Relaxed structures from a DFT study of these cases:
- solid Zn(tmeda)(C4H7)2 (C4H7 has SMILES [CH-]=C(C)C); molecular crystal, 4 formula units per primitive cell
- gaseous Zn(tmeda)(C4H7)2 (C4H7 has SMILES [CH-]=C(C)C); 4 formula units per primitive cell

They can include metastable forms, forms that only their symmetry keeps from distorting, and reference structures, such as a clean host or a free molecule. Many lattices were held, and may come from another functional.

The crystal (ZnC14H30N2), relaxed in rev-vdW-DF2 with the lattice free:
{"group": "P2_1/c", "cell": {"a": 16.1, "b": 11.35, "c": 8.907, "beta": 101.92}, "sites": [["C", "4e", 0.031, 0.1918, 0.9662], ["C", "4e", 0.1, 0.5402, 0.9483], ["C", "4e", 0.1048, 0.1084, 0.0146], ["C", "4e", 0.1198, 0.0291, 0.8871], ["C", "4e", 0.1518, 0.1038, 0.1589], ["C", "4e", 0.1734, 0.72, 0.9204], ["C", "4e", 0.2461, 0.5671, 0.0846], ["C", "4e", 0.2734, 0.0615, 0.594], ["C", "4e", 0.3113, 0.2224, 0.4429], ["C", "4e", 0.3276, 0.6265, 0.7273], ["C", "4e", 0.3773, 0.5338, 0.5057], ["C", "4e", 0.3812, 0.6258, 0.6291], ["C", "4e", 0.4034, 0.0555, 0.4969], ["C", "4e", 0.4512, 0.7152, 0.6323], ["H", "4e", 0.023, 0.2499, 0.561], ["H", "4e", 0.0288, 0.6419, 0.5721], ["H", "4e", 0.0388, 0.2472, 0.8676], ["H", "4e", 0.0553, 0.5587, 0.8397], ["H", "4e", 0.0637, 0.527, 0.3435], ["H", "4e", 0.0744, 0.5772, 0.0449], ["H", "4e", 0.1049, 0.056, 0.4613], ["H", "4e", 0.1267, 0.7378, 0.8136], ["H", "4e", 0.1304, 0.0817, 0.7879], ["H", "4e", 0.1316, 0.169, 0.2367], ["H", "4e", 0.1513, 0.7374, 0.5171], ["H", "4e", 0.1751, 0.5285, 0.4255], ["H", "4e", 0.2182, 0.1199, 0.5897], ["H", "4e", 0.2205, 0.5904, 0.1875], ["H", "4e", 0.2346, 0.7406, 0.4126], ["H", "4e", 0.2452, 0.2467, 0.9202], ["H", "4e", 0.301, 0.6252, 0.0855], ["H", "4e", 0.3166, 0.0777, 0.7064], ["H", "4e", 0.3206, 0.0221, 0.9963], ["H", "4e", 0.3395, 0.2439, 0.3437], ["H", "4e", 0.3396, 0.7001, 0.8106], ["H", "4e", 0.3472, 0.2302, 0.0449], ["H", "4e", 0.3766, 0.575, 0.3926], ["H", "4e", 0.4074, 0.5398, 0.0179], ["H", "4e", 0.4306, 0.0731, 0.3955], ["H", "4e", 0.434, 0.024, 0.0293], ["H", "4e", 0.4415, 0.1021, 0.5976], ["H", "4e", 0.4438, 0.7377, 0.0215], ["H", "4e", 0.4533, 0.7194, 0.2246], ["H", "4e", 0.486, 0.1716, 0.8503], ["N", "4e", 0.183, 0.5921, 0.9428], ["N", "4e", 0.3145, 0.0944, 0.4666], ["Zn", "4e", 0.2411, 0.5085, 0.7501]]}

A free molecule (14 C, 30 H, 2 N and 1 Zn atoms), relaxed in rev-vdW-DF2:
47
pbc="F F F"
H -0.928 2.669 0.059
H 0.877 -2.23 1.255
H -2.731 3.691 -0.949
H -4.208 2.687 -0.889
H -3.304 2.821 -2.401
H -3.017 0.204 -2.482
H -3.968 0.102 -0.997
H -2.335 -0.617 -1.043
H 0.074 -3.951 2.539
H -1.688 -4.192 2.352
H -1.065 -3.397 3.8
H -2.411 -0.5 1.734
H -2.577 -1.341 3.303
H -3.186 -2.11 1.833
H -0.211 -1.931 -2.266
H 1.079 -2.477 -1.171
H 1.459 -2.114 -2.896
H 1.328 0.285 -3.637
H 0.835 1.527 -2.427
H -0.341 0.325 -2.96
H 2.808 -0.787 1.473
H 2.048 0.191 2.735
H 3.665 0.667 2.095
H 1.226 2.405 2.241
H 1.297 3.032 0.575
H 2.805 2.903 1.549
H 3.177 -0.232 -2.137
H 2.807 -1.101 -0.631
H 3.82 1.203 -0.291
H 2.38 1.914 -1.048
C -2.358 1.553 -0.913
C -1.029 -2.152 2.024
C -1.206 1.636 -0.213
C -0.034 -1.603 1.295
C -3.185 2.755 -1.304
C -2.939 0.24 -1.379
C -0.911 -3.493 2.71
C -2.365 -1.482 2.227
C 0.852 -1.813 -2.016
C 0.721 0.478 -2.727
C 2.673 0.24 1.833
C 1.828 2.427 1.321
C 2.514 -0.234 -1.244
C 2.731 1.054 -0.458
N 1.108 -0.42 -1.633
N 1.998 1.059 0.819
Zn -0.112 0.106 0.34

A free molecule (14 C, 30 H, 2 N and 1 Zn atoms), relaxed in rev-vdW-DF2:
47
pbc="F F F"
H -0.849 -1.118 2.471
H 1.924 0.353 -1.865
H -4.137 -1.918 1.944
H -2.771 -2.253 3.047
H -3.259 -3.444 1.808
H -1.894 -1.424 -1.109
H -3.602 -1.363 -0.573
H -2.775 -2.918 -0.692
H 0.407 -2.893 -0.774
H 1.805 -3.742 -1.496
H 0.384 -3.4 -2.489
H 2.924 -0.779 -3.588
H 1.936 -2.143 -4.186
H 3.337 -2.465 -3.16
H -1.697 1.114 -2.161
H -0.042 1.737 -2.352
H -1.413 2.885 -2.12
H -2.548 2.905 0.124
H -1.961 1.761 1.388
H -2.762 1.125 -0.05
H 3.433 2.06 1.528
H 2.754 1.769 -0.111
H 3.312 0.394 0.852
H 2.106 -0.29 2.824
H 0.583 0.523 3.267
H 2.154 1.368 3.509
H -0.287 3.81 0.102
H 0.993 2.83 -0.648
H 1.351 3.314 1.82
H -0.11 2.371 2.184
C -2.178 -1.733 1.025
C 1.624 -1.668 -2.093
C -1.035 -1.111 1.382
C 1.398 -0.516 -1.426
C -3.128 -2.366 2.014
C -2.626 -1.859 -0.412
C 1.018 -2.988 -1.682
C 2.502 -1.758 -3.318
C -0.998 1.896 -1.834
C -2.085 1.911 0.308
C 2.818 1.373 0.91
C 1.586 0.679 2.848
C 0.17 2.795 0.083
C 0.72 2.469 1.467
N -0.797 1.791 -0.384
N 1.477 1.206 1.483
Zn 0.237 -0.291 0.136
